Relaxed surfaces of HoCuSeS (P3m1)

Miller indices refer to the conventional cell with roughly a = 4.0 Å, c = 6.2 Å. A slab's termination, or an adsorbate's site, needn't be the most stable one. Unless it was free, the lattice is the bulk crystal's, which may come from another functional.

A (11-20) slab (10 Cu, 10 Ho, 10 S and 10 Se atoms), relaxed in r2SCAN+rVV10 with the first 16 atoms held:
40
Lattice="6.1419 0 0 0 6.9152 0 0 0 33.3063" pbc="T T F"
Cu 2.528 1.153 13.659
S 4.8 1.153 13.659
Ho 0.006 3.458 13.659
Se 1.755 5.763 13.659
Ho 0.006 0 15.655
Se 1.755 2.305 15.655
Cu 2.528 4.61 15.655
S 4.8 4.61 15.655
Cu 2.528 1.153 17.651
S 4.8 1.153 17.651
Ho 0.006 3.458 17.651
Se 1.755 5.763 17.651
Ho 0.006 0 19.648
Se 1.755 2.305 19.648
Cu 2.528 4.61 19.648
S 4.8 4.61 19.648
Se 1.615 2.226 7.532
S 4.849 4.754 7.597
Ho 0.024 0.014 7.959
Cu 2.838 4.102 8.226
Cu 2.492 1.245 9.533
Ho 6.134 3.488 9.531
S 4.76 1.174 9.742
Se 1.791 5.759 9.672
Se 1.738 2.296 11.648
Cu 2.556 4.577 11.696
S 4.821 4.603 11.652
Ho 0.013 6.908 11.72
Cu 2.556 1.12 21.61
Ho 0.013 3.45 21.586
S 4.821 1.145 21.654
Se 1.738 5.754 21.659
Se 1.791 2.301 23.634
S 4.76 4.631 23.565
Ho 6.134 0.031 23.776
Cu 2.492 4.703 23.773
Cu 2.838 0.645 25.08
Ho 0.024 3.472 25.348
S 4.849 1.296 25.709
Se 1.615 5.683 25.774
